Relaxed structures from a DFT study of P at the coincidence interface of Rh(111) with Ta-terminated WC-type TaN(0001)

They can include metastable forms and reference structures, such as a clean host or a free molecule. Learned potentials proposed many of the starting structures, and made any amorphous part.

A periodic cell (N39PRh95Ta52), relaxed in r2SCAN with the first 42 atoms held:
187
Lattice="10.7495 0 0 -5.3747 9.3093 0 -5.3747 3.1031 24.1894" pbc="T T T"
Rh 2.995 0.157 0.047
Rh 0.379 0.377 0.047
Rh -3.879 7.311 0.047
N 0.799 2.875 20.367
N 3.673 3.554 20.371
N -4.192 4.278 20.402
N -1.276 5.026 20.371
N 1.623 5.718 20.35
N -6.252 6.426 20.367
N -3.349 7.147 20.393
N -0.427 7.853 20.367
N 2.473 8.575 20.371
N -5.403 9.31 20.393
N -2.502 10.007 20.393
N 0.404 10.711 20.402
N -7.465 11.475 20.402
Ta 0.372 4.586 21.834
Ta 3.23 5.201 21.834
Ta 1.268 7.368 21.834
Ta -3.751 8.821 21.839
Ta 5.277 3.033 21.867
Ta -2.529 3.896 21.867
Ta -4.65 5.93 21.858
Ta -1.665 6.715 21.858
Ta -6.618 8.068 21.858
Ta -0.798 9.489 21.858
Ta -8.628 10.225 21.867
Ta -5.806 11.045 21.858
Ta -2.97 11.681 21.858
Rh 0.361 3.271 24.041
Rh 3.103 3.512 24.026
Rh -1.027 5.54 24.026
Rh 1.623 5.718 23.971
Rh -6.376 5.848 24.041
Rh 0.135 8.035 24.041
Rh -7.955 8.103 24.026
Rh -5.049 8.054 24.039
Rh -2.438 8.081 24.039
Rh -3.767 10.329 24.039
Rh -3.614 5.725 24.094
Rh -6.501 10.251 24.094
Rh -1.139 10.488 24.094
Rh 5.719 1.807 2.131
Rh 8.387 1.867 2.132
Rh 4.345 4.111 2.134
Rh 7.005 4.142 2.137
Rh -1.06 4.183 2.138
Rh 1.673 4.157 2.13
Rh 0.303 6.476 2.125
Rh 2.998 6.491 2.125
Rh 1.698 8.829 2.129
Rh 3.038 1.788 2.17
Rh 0.328 1.888 2.178
Rh -2.43 6.476 2.172
Rh 5.637 6.457 2.183
Rh -3.718 8.813 2.245
Rh -0.989 8.778 2.175
Rh 4.366 8.861 2.171
Rh 4.377 1.041 4.346
Rh 7.069 1.044 4.317
Rh -1 1.061 4.344
Rh -2.348 3.391 4.327
Rh 0.345 3.396 4.339
Rh 3.019 3.377 4.34
Rh 5.705 3.368 4.327
Rh -1.007 5.711 4.346
Rh 1.673 5.7 4.324
Rh 4.343 5.69 4.344
Rh 0.346 8.022 4.333
Rh 3.022 8.022 4.332
Rh 1.686 1.058 4.381
Rh -3.713 5.7 4.354
Rh -5.054 8.024 4.377
Rh -2.348 8.025 4.377
Rh -0.97 2.597 6.502
Rh 4.375 2.619 6.521
Rh 7.087 2.598 6.485
Rh -2.307 4.922 6.525
Rh 5.733 4.916 6.528
Rh -3.671 7.245 6.538
Rh 1.686 7.223 6.525
Rh 4.368 7.219 6.541
Rh -0.971 7.258 6.545
Rh 3.035 9.547 6.496
Rh -5.028 9.57 6.54
Rh -2.329 9.597 6.546
Rh 0.354 9.591 6.506
Rh 1.701 2.607 6.561
Rh 0.363 4.915 6.56
Rh 3.03 4.921 6.561
Rh -2.273 1.745 8.649
Rh 0.392 1.766 8.743
Rh 5.766 1.876 8.68
Rh -0.959 4.077 8.74
Rh -3.594 4.161 8.692
Rh 4.409 4.188 8.734
Rh -4.966 6.458 8.736
Rh -2.289 6.491 8.712
Rh 4.408 8.731 8.7
Rh -3.661 8.795 8.716
Rh -1.001 8.832 8.729
Rh 1.649 8.774 8.692
Rh 3.094 1.829 8.767
Rh 1.722 4.131 8.784
Rh 0.345 6.442 8.767
Rh 3.025 6.485 8.762
P 1.743 10.328 10.459
Rh -2.331 3.088 10.922
Rh 5.809 3.623 10.899
Rh -6.301 10.201 10.926
Rh -0.948 5.465 11.048
Rh -3.492 5.712 10.973
Rh 4.354 5.892 11.043
Rh 0.16 7.893 11.039
Rh -4.942 7.993 11.006
Rh -2.33 8.099 10.983
Rh -3.571 10.357 11.015
Rh 0.473 3.253 11.059
Rh 3.191 3.487 11.079
Rh 1.674 5.696 11.124
Rh 2.765 8.164 11.052
Rh -0.642 10.523 11.052
Ta 1.989 10.283 13.055
Ta -0.493 1.761 13.212
Ta 2.345 2.384 13.228
Ta 5.2 3.052 13.23
Ta -2.566 3.908 13.214
Ta 0.346 4.59 13.25
Ta -4.669 5.928 13.191
Ta -1.699 6.713 13.197
Ta 1.258 7.377 13.245
Ta 4.104 8.098 13.196
Ta -3.792 8.826 13.208
Ta -0.906 9.473 13.247
Ta 3.219 5.208 13.252
N -2.147 2.166 14.631
N 0.76 2.881 14.712
N 3.637 3.565 14.719
N -4.23 4.29 14.674
N -1.307 5.028 14.7
N 1.598 5.73 14.726
N 4.476 6.443 14.691
N -3.378 7.154 14.656
N -0.457 7.859 14.703
N 2.442 8.606 14.652
N -5.438 9.327 14.663
N -2.546 10.017 14.69
N 0.343 10.719 14.655
Ta 2.421 2.377 16.107
Ta 5.315 3.091 16.098
Ta -2.551 3.818 16.089
Ta 0.352 4.537 16.111
Ta 3.251 5.247 16.11
Ta -4.613 5.963 16.088
Ta -1.715 6.679 16.093
Ta 1.191 7.401 16.103
Ta -6.669 8.124 16.082
Ta -3.781 8.828 16.089
Ta -0.879 9.537 16.101
Ta 2.012 10.266 16.056
Ta -5.851 10.984 16.089
N 0.774 2.858 17.537
N 3.674 3.565 17.54
N -4.189 4.288 17.534
N -1.302 5.01 17.533
N 1.605 5.726 17.536
N -6.248 6.444 17.53
N -3.362 7.154 17.529
N -0.462 7.869 17.534
N 2.439 8.602 17.521
N -5.424 9.31 17.529
N -2.528 10.013 17.537
N 0.375 10.73 17.529
N -7.498 11.455 17.524
Ta 5.334 3.085 18.978
Ta -2.529 3.815 18.976
Ta 0.369 4.532 18.965
Ta 3.266 5.239 18.965
Ta -4.596 5.957 18.971
Ta -1.7 6.676 18.97
Ta 1.207 7.394 18.962
Ta -6.652 8.114 18.966
Ta -3.762 8.823 18.971
Ta -0.859 9.533 18.974
Ta -8.714 10.26 18.969
Ta -5.829 10.981 18.97
Ta -2.933 11.682 18.974

A periodic cell (N39PRh95Ta52), relaxed in r2SCAN with the first 42 atoms held:
187
Lattice="10.7495 0 0 -5.3747 9.3093 0 -5.3747 3.1031 24.1894" pbc="T T T"
Rh 2.995 0.157 0.047
Rh 0.379 0.377 0.047
Rh -3.879 7.311 0.047
N 0.799 2.875 20.367
N 3.673 3.554 20.371
N -4.192 4.278 20.402
N -1.276 5.026 20.371
N 1.623 5.718 20.35
N -6.252 6.426 20.367
N -3.349 7.147 20.393
N -0.427 7.853 20.367
N 2.473 8.575 20.371
N -5.403 9.31 20.393
N -2.502 10.007 20.393
N 0.404 10.711 20.402
N -7.465 11.475 20.402
Ta 0.372 4.586 21.834
Ta 3.23 5.201 21.834
Ta 1.268 7.368 21.834
Ta -3.751 8.821 21.839
Ta 5.277 3.033 21.867
Ta -2.529 3.896 21.867
Ta -4.65 5.93 21.858
Ta -1.665 6.715 21.858
Ta -6.618 8.068 21.858
Ta -0.798 9.489 21.858
Ta -8.628 10.225 21.867
Ta -5.806 11.045 21.858
Ta -2.97 11.681 21.858
Rh 0.361 3.271 24.041
Rh 3.103 3.512 24.026
Rh -1.027 5.54 24.026
Rh 1.623 5.718 23.971
Rh -6.376 5.848 24.041
Rh 0.135 8.035 24.041
Rh -7.955 8.103 24.026
Rh -5.049 8.054 24.039
Rh -2.438 8.081 24.039
Rh -3.767 10.329 24.039
Rh -3.614 5.725 24.094
Rh -6.501 10.251 24.094
Rh -1.139 10.488 24.094
Rh 5.678 1.813 2.132
Rh 8.344 1.873 2.134
Rh 4.3 4.12 2.133
Rh -1.101 4.189 2.139
Rh 1.63 4.163 2.123
Rh 6.959 4.151 2.131
Rh 0.27 6.481 2.121
Rh 2.957 6.502 2.125
Rh 1.66 8.835 2.135
Rh 2.996 1.794 2.173
Rh 0.283 1.893 2.18
Rh -2.468 6.482 2.17
Rh 5.596 6.47 2.178
Rh -3.757 8.819 2.245
Rh -1.023 8.782 2.179
Rh 4.327 8.872 2.17
Rh 4.316 1.046 4.348
Rh 7.001 1.051 4.322
Rh -2.421 3.397 4.327
Rh 0.265 3.406 4.338
Rh 2.947 3.386 4.339
Rh 5.633 3.379 4.32
Rh -3.778 5.71 4.347
Rh -1.069 5.72 4.337
Rh 1.61 5.716 4.329
Rh 4.276 5.705 4.336
Rh 0.29 8.031 4.339
Rh 2.959 8.034 4.341
Rh -1.072 1.068 4.35
Rh 1.617 1.065 4.379
Rh -5.116 8.034 4.378
Rh -2.407 8.032 4.375
Rh -1.078 2.599 6.518
Rh 1.591 2.62 6.535
Rh 4.281 2.627 6.509
Rh 6.994 2.613 6.479
Rh -2.39 4.941 6.513
Rh 2.939 4.941 6.548
Rh 5.649 4.941 6.51
Rh 4.289 7.24 6.547
Rh -3.746 7.261 6.54
Rh -1.049 7.262 6.534
Rh -5.114 9.58 6.54
Rh -2.412 9.6 6.538
Rh 0.267 9.6 6.527
Rh 2.943 9.562 6.521
Rh 0.275 4.927 6.553
Rh 1.604 7.255 6.56
Rh 5.651 1.933 8.641
Rh 0.229 1.786 8.727
Rh 8.314 1.767 8.667
Rh 2.949 1.873 8.73
Rh -1.066 4.098 8.738
Rh -3.693 4.18 8.66
Rh 4.303 4.23 8.697
Rh -2.377 6.508 8.716
Rh 5.697 6.494 8.739
Rh -3.77 8.814 8.711
Rh 1.569 8.826 8.744
Rh 4.293 8.777 8.726
Rh 1.61 4.144 8.769
Rh 0.259 6.457 8.758
Rh 2.936 6.506 8.779
Rh -1.075 8.861 8.77
P -1.434 10.343 10.666
Rh 5.683 3.583 10.808
Rh -2.493 3.172 10.868
Rh 0.314 3.263 11.032
Rh 3.101 3.411 11.041
Rh -3.616 5.689 10.958
Rh 4.286 5.845 11.018
Rh -5.084 8.015 11.012
Rh -2.431 8.107 11
Rh 2.711 8.092 11.047
Rh -6.597 10.221 10.974
Rh -3.81 10.343 11.02
Rh 0.873 10.323 11.031
Rh -1.05 5.449 11.06
Rh 1.602 5.665 11.135
Rh 0.099 7.801 11.06
Ta -0.428 1.714 13.206
Ta 2.4 2.372 13.229
Ta 5.319 3.019 13.197
Ta -2.494 3.902 13.203
Ta 3.242 5.188 13.243
Ta -4.644 5.931 13.198
Ta -1.649 6.736 13.202
Ta 4.135 8.068 13.203
Ta -3.759 8.81 13.221
Ta -0.792 9.498 13.162
Ta 2.133 10.249 13.193
Ta 0.37 4.579 13.252
Ta 1.287 7.374 13.252
N -2.077 2.17 14.667
N 0.807 2.872 14.707
N 3.686 3.547 14.692
N -4.182 4.278 14.657
N -1.266 5.032 14.704
N 1.629 5.719 14.723
N 4.504 6.425 14.697
N -3.345 7.15 14.664
N -0.422 7.874 14.68
N 2.479 8.593 14.692
N -5.402 9.306 14.67
N -2.507 10.004 14.67
N 0.418 10.71 14.656
Ta 2.459 2.369 16.099
Ta 5.35 3.083 16.086
Ta -2.512 3.818 16.09
Ta 0.385 4.533 16.11
Ta 3.281 5.236 16.105
Ta -4.582 5.953 16.089
Ta -1.686 6.681 16.092
Ta 1.22 7.398 16.105
Ta -6.639 8.111 16.093
Ta -3.747 8.821 16.089
Ta -0.847 9.536 16.078
Ta 2.051 10.262 16.086
Ta -5.812 10.98 16.094
N 0.8 2.853 17.535
N 3.699 3.559 17.534
N -4.167 4.283 17.532
N -1.279 5.009 17.534
N 1.627 5.721 17.535
N -6.228 6.436 17.531
N -3.341 7.15 17.53
N -0.442 7.872 17.529
N 2.461 8.594 17.532
N -5.4 9.305 17.531
N -2.502 10.009 17.53
N 0.392 10.728 17.528
N -7.47 11.456 17.533
Ta 5.345 3.084 18.976
Ta -2.517 3.815 18.977
Ta 0.38 4.53 18.965
Ta 3.277 5.236 18.963
Ta -4.585 5.954 18.971
Ta -1.689 6.676 18.969
Ta 1.217 7.392 18.963
Ta -6.64 8.11 18.97
Ta -3.75 8.821 18.971
Ta -0.848 9.532 18.969
Ta -8.703 10.258 18.976
Ta -5.816 10.979 18.973
Ta -2.921 11.68 18.971

A periodic cell (N39PRh95Ta52), relaxed in r2SCAN with the first 42 atoms held:
187
Lattice="10.7495 0 0 -5.3747 9.3093 0 -5.3747 3.1031 24.1894" pbc="T T T"
Rh 2.995 0.157 0.047
Rh 0.379 0.377 0.047
Rh -3.879 7.311 0.047
N 0.799 2.875 20.367
N 3.673 3.554 20.371
N -4.192 4.278 20.402
N -1.276 5.026 20.371
N 1.623 5.718 20.35
N -6.252 6.426 20.367
N -3.349 7.147 20.393
N -0.427 7.853 20.367
N 2.473 8.575 20.371
N -5.403 9.31 20.393
N -2.502 10.007 20.393
N 0.404 10.711 20.402
N -7.465 11.475 20.402
Ta 0.372 4.586 21.834
Ta 3.23 5.201 21.834
Ta 1.268 7.368 21.834
Ta -3.751 8.821 21.839
Ta 5.277 3.033 21.867
Ta -2.529 3.896 21.867
Ta -4.65 5.93 21.858
Ta -1.665 6.715 21.858
Ta -6.618 8.068 21.858
Ta -0.798 9.489 21.858
Ta -8.628 10.225 21.867
Ta -5.806 11.045 21.858
Ta -2.97 11.681 21.858
Rh 0.361 3.271 24.041
Rh 3.103 3.512 24.026
Rh -1.027 5.54 24.026
Rh 1.623 5.718 23.971
Rh -6.376 5.848 24.041
Rh 0.135 8.035 24.041
Rh -7.955 8.103 24.026
Rh -5.049 8.054 24.039
Rh -2.438 8.081 24.039
Rh -3.767 10.329 24.039
Rh -3.614 5.725 24.094
Rh -6.501 10.251 24.094
Rh -1.139 10.488 24.094
Rh 5.668 1.8 2.136
Rh 8.332 1.863 2.133
Rh 4.292 4.109 2.13
Rh 6.95 4.14 2.13
Rh -1.115 4.181 2.135
Rh 1.619 4.153 2.123
Rh 0.26 6.473 2.121
Rh 2.95 6.493 2.123
Rh 1.65 8.825 2.132
Rh 2.986 1.783 2.172
Rh 0.271 1.885 2.181
Rh -2.475 6.473 2.169
Rh 5.589 6.461 2.174
Rh -3.763 8.81 2.247
Rh -1.033 8.77 2.179
Rh 4.318 8.863 2.171
Rh 4.295 1.035 4.344
Rh 6.984 1.037 4.32
Rh -1.086 1.062 4.347
Rh -2.431 3.386 4.326
Rh 0.258 3.398 4.343
Rh 2.931 3.375 4.337
Rh 5.617 3.364 4.323
Rh -3.786 5.695 4.337
Rh -1.08 5.708 4.34
Rh 1.599 5.701 4.321
Rh 4.265 5.689 4.33
Rh 0.276 8.01 4.342
Rh 2.949 8.018 4.34
Rh 1.596 1.057 4.379
Rh -5.127 8.021 4.375
Rh -2.418 8.022 4.377
Rh -1.104 2.581 6.521
Rh 1.571 2.609 6.545
Rh 4.257 2.603 6.506
Rh 6.964 2.582 6.489
Rh -2.414 4.92 6.512
Rh 2.929 4.928 6.547
Rh 5.633 4.91 6.496
Rh -3.768 7.241 6.529
Rh 4.277 7.221 6.539
Rh -5.14 9.561 6.532
Rh -2.443 9.584 6.536
Rh 0.234 9.576 6.516
Rh 2.914 9.553 6.505
Rh 0.257 4.924 6.558
Rh 1.588 7.239 6.556
Rh -1.078 7.254 6.552
Rh 8.279 1.741 8.676
Rh 0.208 1.777 8.72
Rh 2.873 1.831 8.71
Rh 5.554 1.846 8.664
Rh -1.073 4.096 8.727
Rh 7.025 4.124 8.651
Rh 4.285 4.163 8.692
Rh 5.667 6.413 8.697
Rh -2.413 6.463 8.72
Rh 4.251 8.734 8.718
Rh -3.809 8.763 8.744
Rh 1.525 8.795 8.718
Rh 1.604 4.141 8.778
Rh 0.233 6.464 8.778
Rh 2.917 6.464 8.772
Rh -1.157 8.836 8.758
P -5.149 8.197 10.672
Rh 5.697 3.487 10.795
Rh 1.387 10.371 10.849
Rh -2.374 3.21 10.861
Rh 0.399 3.268 11.045
Rh -3.584 5.588 11.006
Rh -2.522 8.003 11.008
Rh -6.573 10.159 10.978
Rh -3.896 10.267 11.021
Rh -1.229 10.537 10.98
Rh 3.126 3.675 11.077
Rh -1.004 5.503 11.051
Rh 1.592 5.735 11.116
Rh 4.484 6.18 11.099
Rh 0.044 7.988 11.076
Rh 2.625 8.095 11.084
Ta -0.432 1.753 13.211
Ta 2.424 2.395 13.186
Ta 5.289 3.045 13.185
Ta -2.496 3.901 13.212
Ta 0.379 4.594 13.247
Ta 3.259 5.232 13.237
Ta -4.614 5.948 13.227
Ta -1.645 6.729 13.216
Ta -6.589 8.095 13.194
Ta -3.728 8.844 13.207
Ta -0.775 9.509 13.202
Ta 2.141 10.236 13.193
Ta 1.275 7.381 13.257
N -2.075 2.176 14.674
N 0.812 2.883 14.693
N 3.688 3.567 14.682
N -4.176 4.3 14.665
N -1.26 5.035 14.706
N 1.641 5.728 14.722
N 4.519 6.441 14.699
N -3.329 7.159 14.677
N -0.415 7.868 14.706
N 2.496 8.586 14.688
N -5.386 9.328 14.665
N -2.499 10.006 14.652
N 0.412 10.722 14.666
Ta 2.463 2.378 16.085
Ta 5.354 3.091 16.084
Ta -2.509 3.823 16.095
Ta 0.393 4.537 16.107
Ta 3.288 5.244 16.103
Ta -4.575 5.964 16.098
Ta -1.678 6.684 16.1
Ta 1.229 7.4 16.109
Ta -6.627 8.12 16.09
Ta -3.741 8.828 16.087
Ta -0.84 9.54 16.09
Ta 2.056 10.267 16.089
Ta -5.805 10.986 16.092
N 0.806 2.858 17.53
N 3.701 3.564 17.529
N -4.164 4.287 17.535
N -1.274 5.011 17.536
N 1.633 5.724 17.535
N -6.224 6.442 17.533
N -3.336 7.157 17.534
N -0.436 7.874 17.535
N 2.468 8.598 17.532
N -5.395 9.31 17.53
N -2.5 10.017 17.529
N 0.397 10.734 17.532
N -7.465 11.46 17.534
Ta 5.347 3.086 18.976
Ta -2.515 3.817 18.978
Ta 0.383 4.532 18.964
Ta 3.279 5.238 18.963
Ta -4.583 5.956 18.973
Ta -1.686 6.678 18.972
Ta 1.22 7.394 18.964
Ta -6.637 8.113 18.97
Ta -3.747 8.825 18.971
Ta -0.846 9.535 18.971
Ta -8.7 10.261 18.977
Ta -5.813 10.981 18.972
Ta -2.918 11.682 18.967

A periodic cell (N39PRh95Ta52), relaxed in r2SCAN with the first 42 atoms held:
187
Lattice="10.7495 0 0 -5.3747 9.3093 0 -5.3747 3.1031 24.1894" pbc="T T T"
Rh 2.995 0.157 0.047
Rh 0.379 0.377 0.047
Rh -3.879 7.311 0.047
N 0.799 2.875 20.367
N 3.673 3.554 20.371
N -4.192 4.278 20.402
N -1.276 5.026 20.371
N 1.623 5.718 20.35
N -6.252 6.426 20.367
N -3.349 7.147 20.393
N -0.427 7.853 20.367
N 2.473 8.575 20.371
N -5.403 9.31 20.393
N -2.502 10.007 20.393
N 0.404 10.711 20.402
N -7.465 11.475 20.402
Ta 0.372 4.586 21.834
Ta 3.23 5.201 21.834
Ta 1.268 7.368 21.834
Ta -3.751 8.821 21.839
Ta 5.277 3.033 21.867
Ta -2.529 3.896 21.867
Ta -4.65 5.93 21.858
Ta -1.665 6.715 21.858
Ta -6.618 8.068 21.858
Ta -0.798 9.489 21.858
Ta -8.628 10.225 21.867
Ta -5.806 11.045 21.858
Ta -2.97 11.681 21.858
Rh 0.361 3.271 24.041
Rh 3.103 3.512 24.026
Rh -1.027 5.54 24.026
Rh 1.623 5.718 23.971
Rh -6.376 5.848 24.041
Rh 0.135 8.035 24.041
Rh -7.955 8.103 24.026
Rh -5.049 8.054 24.039
Rh -2.438 8.081 24.039
Rh -3.767 10.329 24.039
Rh -3.614 5.725 24.094
Rh -6.501 10.251 24.094
Rh -1.139 10.488 24.094
Rh 5.675 1.795 2.136
Rh 8.339 1.856 2.136
Rh 1.625 4.148 2.123
Rh 4.298 4.102 2.136
Rh 6.955 4.132 2.134
Rh -1.108 4.173 2.137
Rh 0.268 6.465 2.126
Rh 2.957 6.486 2.127
Rh 1.658 8.818 2.135
Rh 2.994 1.777 2.172
Rh 0.278 1.878 2.18
Rh -2.472 6.462 2.174
Rh 5.594 6.452 2.177
Rh -3.758 8.803 2.244
Rh -1.026 8.764 2.18
Rh 4.325 8.855 2.17
Rh -1.075 1.048 4.349
Rh 4.309 1.017 4.349
Rh 6.998 1.025 4.328
Rh 5.625 3.347 4.332
Rh -2.425 3.373 4.33
Rh 0.264 3.385 4.336
Rh 2.945 3.356 4.341
Rh -3.782 5.678 4.347
Rh -1.074 5.7 4.344
Rh 1.614 5.687 4.328
Rh 4.277 5.674 4.341
Rh 0.288 8.002 4.341
Rh 2.959 8.008 4.345
Rh 1.608 1.041 4.373
Rh -5.119 8.008 4.375
Rh -2.413 8.009 4.38
Rh -1.09 2.566 6.522
Rh 1.579 2.589 6.533
Rh 4.271 2.586 6.521
Rh 6.98 2.573 6.496
Rh -2.398 4.906 6.514
Rh 0.269 4.906 6.541
Rh 5.637 4.891 6.535
Rh -3.759 7.215 6.533
Rh -1.057 7.239 6.549
Rh 4.293 7.197 6.548
Rh -5.125 9.543 6.538
Rh 2.941 9.529 6.526
Rh -2.429 9.557 6.534
Rh 0.263 9.562 6.525
Rh 2.946 4.899 6.552
Rh 1.609 7.214 6.561
Rh 0.204 1.74 8.732
Rh 8.283 1.723 8.689
Rh 2.87 1.763 8.678
Rh 5.594 1.839 8.671
Rh -1.057 4.085 8.72
Rh 7.059 4.129 8.659
Rh 5.685 6.423 8.732
Rh -2.391 6.468 8.717
Rh 4.291 8.72 8.724
Rh -3.779 8.752 8.716
Rh 1.56 8.758 8.732
Rh 1.602 4.105 8.75
Rh 4.27 4.122 8.806
Rh 0.247 6.437 8.762
Rh 2.955 6.452 8.773
Rh -1.112 8.823 8.751
P 2.944 3.619 10.842
Rh -2.319 3.178 10.879
Rh 5.821 3.428 10.852
Rh 1.344 10.278 10.892
Rh 4.079 1.49 11
Rh -0.992 5.467 11.05
Rh -3.588 5.641 10.964
Rh 4.339 5.684 11.026
Rh -5.095 7.928 11.028
Rh 2.783 7.993 11.042
Rh -2.43 8.07 10.989
Rh -6.584 10.169 10.982
Rh -3.889 10.217 11
Rh 0.486 3.236 11.065
Rh 1.612 5.67 11.11
Rh 0.11 7.91 11.054
Ta -0.421 1.759 13.195
Ta 2.429 2.432 13.168
Ta 5.319 3.075 13.211
Ta -2.522 3.92 13.209
Ta -4.619 5.966 13.205
Ta -1.647 6.743 13.195
Ta 1.286 7.391 13.248
Ta -6.604 8.11 13.207
Ta -3.722 8.852 13.206
Ta -0.776 9.518 13.163
Ta 2.129 10.269 13.203
Ta 0.367 4.6 13.252
Ta 3.255 5.213 13.255
N -2.493 10.033 14.642
N -2.077 2.189 14.671
N 0.804 2.889 14.692
N 3.685 3.576 14.7
N -4.176 4.308 14.678
N -1.267 5.041 14.699
N 1.63 5.737 14.722
N 4.504 6.445 14.693
N -3.336 7.169 14.664
N -0.419 7.879 14.687
N 2.48 8.605 14.697
N -5.389 9.334 14.66
N 0.411 10.734 14.656
Ta 2.46 2.386 16.08
Ta 5.351 3.1 16.092
Ta -2.51 3.831 16.095
Ta 0.386 4.544 16.108
Ta 3.281 5.252 16.109
Ta -4.579 5.972 16.093
Ta -1.682 6.692 16.09
Ta 1.221 7.409 16.105
Ta -6.634 8.127 16.093
Ta -3.742 8.839 16.08
Ta -0.844 9.55 16.076
Ta 2.053 10.274 16.09
Ta -5.809 10.995 16.088
N 0.804 2.862 17.529
N 3.697 3.568 17.532
N -4.166 4.294 17.534
N -1.276 5.018 17.534
N 1.629 5.73 17.536
N -6.226 6.447 17.532
N -3.338 7.162 17.528
N -0.441 7.881 17.528
N 2.463 8.603 17.532
N -5.396 9.316 17.528
N -2.502 10.023 17.522
N 0.393 10.738 17.529
N -7.466 11.465 17.534
Ta 5.346 3.089 18.977
Ta -2.516 3.82 18.978
Ta 0.382 4.534 18.964
Ta 3.277 5.24 18.964
Ta -4.584 5.96 18.972
Ta -1.688 6.681 18.969
Ta 1.218 7.397 18.963
Ta -6.639 8.116 18.969
Ta -3.748 8.828 18.968
Ta -0.848 9.538 18.968
Ta -8.702 10.263 18.977
Ta -5.814 10.984 18.971
Ta -2.92 11.685 18.967
